Relaxed surfaces of Hg6Ga2Se9 (P-4n2)

Miller indices refer to the conventional cell with roughly a = 12.8 Å, c = 5.8 Å. A slab's termination, or an adsorbate's site, needn't be the most stable one. Unless it was free, the lattice is the bulk crystal's, which may come from another functional.

A (111) slab (12 Ga, 36 Hg and 54 Se atoms), relaxed in r2SCAN with the first 42 atoms held:
102
Lattice="13.9499 0 0 2.6414 13.6976 0 0 0 28.9633" pbc="T T F"
Hg 8.009 12.37 11.461
Hg 1.707 3.675 11.56
Hg 12.121 7.741 11.762
Se 7.329 9.831 11.824
Se 1.074 1.006 11.87
Se 11.576 5.223 12.081
Hg 12.342 0.98 12.465
Hg 8.954 5.085 12.465
Se 8.322 2.536 12.849
Se 4.601 7.579 13.106
Se 14.451 12.05 13.06
Hg 5.746 2.478 13.168
Hg 11.711 11.933 13.37
Hg 1.979 7.392 13.469
Se 11.309 9.336 13.718
Se 4.835 0.029 13.79
Se 1.061 4.838 13.893
Hg 8.682 9.015 13.884
Hg 4.736 13.579 14.086
Ga 12.589 4.635 14.185
Se 4.057 11.086 14.346
Se 11.663 2.446 14.571
Se 8.036 6.515 14.623
Ga 5.614 6.441 14.971
Ga 15.683 11.141 14.971
Se 5.082 4.077 15.319
Se 11.032 13.442 15.371
Se 15.297 8.849 15.596
Ga 8.708 12.947 15.757
Hg 12.721 8.654 15.856
Se 8.049 10.608 16.049
Hg 2.504 3.915 16.058
Se 1.692 1.397 16.224
Se 12.057 5.991 16.152
Hg 5.368 10.19 16.473
Hg 13.016 1.494 16.572
Hg 9.479 5.561 16.774
Se 4.688 7.65 16.835
Se 15.024 12.522 16.882
Se 8.935 3.042 17.093
Hg 6.313 2.904 17.477
Hg 12.342 12.497 17.477
Se 10.546 4.481 6.885
Hg 12.229 6.246 7.22
Se 14.088 7.865 7.198
Se 7.289 9.168 7.887
Se 0.441 0.303 7.959
Se 13.96 11.225 8.38
Hg 14.41 2.692 8.526
Hg 8.963 5.177 8.631
Se 3.731 7.086 8.568
Se 7.673 2.317 8.688
Ga 1.406 6.981 8.979
Hg 5.145 9.71 9.022
Hg 14.205 13.6 9.041
Se 6.678 13.292 9.325
Hg 5.308 1.842 9.511
Se 10.683 8.485 9.528
Hg 11.641 10.855 9.522
Se 14.207 4.867 9.678
Ga 8.306 8.635 9.949
Ga 4.333 13.341 9.932
Se 11.103 1.997 10.308
Se 7.626 6.281 10.447
Ga 8.697 1.575 10.678
Hg 15.171 10.704 10.728
Se 3.849 11.103 10.692
Hg 4.654 6.322 10.825
Se 10.715 12.848 11.034
Se 14.717 8.09 11.148
Se 4.315 3.638 11.214
Se 5.699 0.352 17.874
Se 11.716 9.868 18.026
Se 2.045 5.326 18.224
Hg 3.151 0.593 18.327
Hg 13.4 5.509 18.463
Hg 9.072 10.162 18.512
Se 8.472 7.291 18.56
Se 4.858 11.641 18.702
Se 12.406 2.828 18.815
Hg 5.817 7.115 19.145
Ga 10.014 2.418 19.178
Se 15.159 9.066 19.172
Hg 16.149 11.501 19.261
Se 5.193 4.417 19.467
Se 9.207 0.235 19.672
Hg 10.208 6.387 20.128
Ga 12.898 9.124 20.082
Ga 2.718 4.136 20.232
Ga 6.088 10.343 20.298
Hg 13.837 1.333 20.363
Se 2.48 1.795 20.599
Hg 7.293 4.002 20.672
Se 12.649 6.732 20.675
Se 8.255 10.93 20.791
Hg 2.314 7.544 20.854
Se 9.674 3.795 21.206
Hg 13.406 12.394 21.216
Se 5.091 8.455 21.256
Se 15.931 12.84 21.537
Se 12.161 10.305 21.939
Se 2.459 5.416 22.163

A (101) slab (8 Ga, 24 Hg and 36 Se atoms), relaxed in r2SCAN with the first 28 atoms held:
68
Lattice="12.56 0 0 0 13.9499 0 0 0 25.0707" pbc="T T F"
Se 2.096 5.901 10.599
Se 4.184 12.876 10.599
Se 5.978 5.628 10.885
Se 10.334 5.914 10.924
Se 0.302 12.603 10.885
Se 8.506 12.889 10.924
Hg 0.228 1.229 11.201
Hg 4.398 1.607 11.154
Hg 6.052 8.204 11.201
Hg 1.882 8.582 11.154
Ga 8.435 1.361 11.273
Ga 10.405 8.336 11.273
Se 10.464 1.893 12.535
Se 6.582 2.287 12.5
Se 8.376 8.868 12.535
Se 12.258 9.262 12.5
Se 2.226 2.14 12.748
Se 4.054 9.115 12.748
Hg 2.243 4.881 13.079
Hg 4.037 11.856 13.079
Hg 10.317 4.47 13.277
Hg 8.523 11.445 13.277
Se 4.424 5.559 14.312
Se 1.856 12.534 14.312
Se 0 5.283 14.434
Se 6.28 12.258 14.434
Se 8.136 5.015 14.575
Se 10.704 11.99 14.575
Se 10.088 13.074 6.96
Se 4.221 6.21 7.14
Se 2.009 13.268 7.146
Hg 11.355 1.071 7.777
Hg 3.181 1.346 7.849
Hg 3.151 8.287 7.844
Hg 8.312 9.291 8.678
Se 5.877 9.612 8.738
Se 0.547 2.598 8.76
Se 4.765 2.954 8.857
Se 1.63 9.952 8.86
Se 8.757 2.217 9.041
Se 10.723 9.23 9.016
Hg 11.02 12.122 9.113
Ga 4.11 5.28 9.32
Ga 2.16 12.32 9.322
Hg 7.847 4.374 9.813
Hg 12.19 4.671 9.821
Hg 6.504 11.849 9.85
Hg 6.441 0.896 14.81
Ga 2.259 0.831 14.947
Ga 4.03 7.894 14.885
Hg 12.335 8.287 14.945
Hg 10.38 0.55 15.076
Hg 8.341 7.556 15.394
Hg 0.159 3.269 15.784
Se 4.17 1.419 16.25
Se 2.117 8.423 16.219
Hg 4.756 3.969 16.362
Se 5.914 8.218 16.366
Hg 1.369 10.986 16.43
Se 0.332 0.979 16.523
Ga 7.936 3.732 16.541
Se 8.46 1.453 16.603
Se 10.366 8.593 16.62
Hg 6.862 10.522 16.742
Ga 10.347 11.103 16.853
Se 8.446 11.957 17.966
Se 6.532 4.57 18.149
Se 12.241 11.634 18.173

A (211) slab (12 Ga, 36 Hg and 54 Se atoms), relaxed in r2SCAN with the first 34 atoms held:
102
Lattice="13.9499 0 0 -5.2828 16.6503 0 0 0 25.8324" pbc="T T F"
Hg 11.022 0.66 11.193
Ga 9.079 14.465 11.34
Se 8.4 0.947 11.482
Ga 1.652 8.857 11.462
Hg 4.992 6.012 11.609
Se 10.005 12.261 11.631
Se 6.657 14.747 11.557
Se -0.673 9.444 11.681
Se 2.31 6.538 11.888
Se 5.671 3.481 12.028
Hg 0.88 1.507 12.715
Hg 11.589 4.733 12.66
Se 9.013 4.996 12.849
Ga 8.627 7.371 12.755
Hg -1.236 15.412 12.845
Hg 5.624 9.962 12.865
Hg 1.972 12.714 12.959
Se 2.883 10.192 13.103
Se 12.253 2.104 13.179
Se -0.604 12.866 13.246
Se -3.858 15.659 13.169
Se 6.302 7.507 13.367
Hg 7.855 0.153 13.894
Hg -1.351 8.608 14.043
Hg 9.325 11.498 14.08
Hg 6.011 14.34 14.132
Ga 4.746 2.888 14.17
Se 9.858 8.812 14.304
Hg 1.677 5.671 14.431
Se 5.278 0.529 14.549
Se 2.324 3.064 14.479
Se -0.949 6.027 14.493
Se 3.384 14.352 14.493
Se 6.644 11.701 14.64
Se 5.988 14.425 7.08
Se -1.767 8.541 7.209
Hg 7.898 12.908 7.257
Se 2.042 5.938 7.401
Se 9.259 10.814 7.4
Se 4.532 3.011 7.588
Ga -2.336 10.743 7.62
Se 2.854 16.504 7.727
Hg 6.754 1.889 7.771
Se -0.784 12.505 7.807
Se 9.177 4.154 7.895
Ga 4.162 5.305 7.983
Se 11.654 1.343 8.572
Ga 11.224 3.628 8.891
Se 5.797 6.671 8.959
Se -4.387 15.014 8.987
Hg 0.184 0.899 9.135
Se 2.018 9.256 9.06
Hg -1.838 14.532 9.076
Hg 8.961 6.265 9.156
Hg 1.452 11.769 9.202
Hg 4.62 8.974 9.282
Hg 5.291 13.673 9.399
Hg -1.649 8.157 9.714
Hg 1.26 5.242 9.765
Ga 2.17 16.009 9.943
Se -1.494 5.256 10.084
Hg 8.43 10.842 10.152
Se 5.845 11.006 10.299
Se -0.282 16.196 10.336
Hg 4.222 2.17 10.362
Se 1.637 2.595 10.371
Se 2.757 13.668 10.402
Se 9.376 8.239 10.588
Ga 11.682 1.392 15.521
Hg 8.424 4.64 15.468
Se 9.291 1.814 15.556
Se 5.735 4.538 15.604
Ga -0.938 12.593 15.646
Se 7.417 15.865 15.707
Se -3.32 13.033 15.797
Se -0.242 10.186 15.874
Hg 2.435 9.641 15.961
Se 3.131 7.083 16.114
Hg 12.008 5.158 16.914
Se 6.35 8.55 16.96
Ga 6.08 10.869 16.951
Se -3.279 16.286 17
Hg 2.691 13.643 17.12
Hg 1.389 2.059 17.238
Se 12.716 2.649 17.255
Hg 8.814 8.152 17.342
Se 0.103 13.763 17.405
Se 3.734 11.213 17.504
Se 9.547 5.594 17.56
Hg -0.87 16.458 17.597
Hg 8.372 0.628 17.678
Hg 5.036 3.252 17.743
Ga 1.828 5.976 17.729
Hg 9.729 11.608 17.726
Hg 6.24 14.608 17.684
Hg -1.302 8.821 17.878
Se 7.255 12.297 18.492
Se 2.63 3.997 18.7
Se -0.23 6.572 18.664
Se 6.126 1.238 18.907
Se 4.029 15.185 18.861
Se 10.447 9.502 18.981
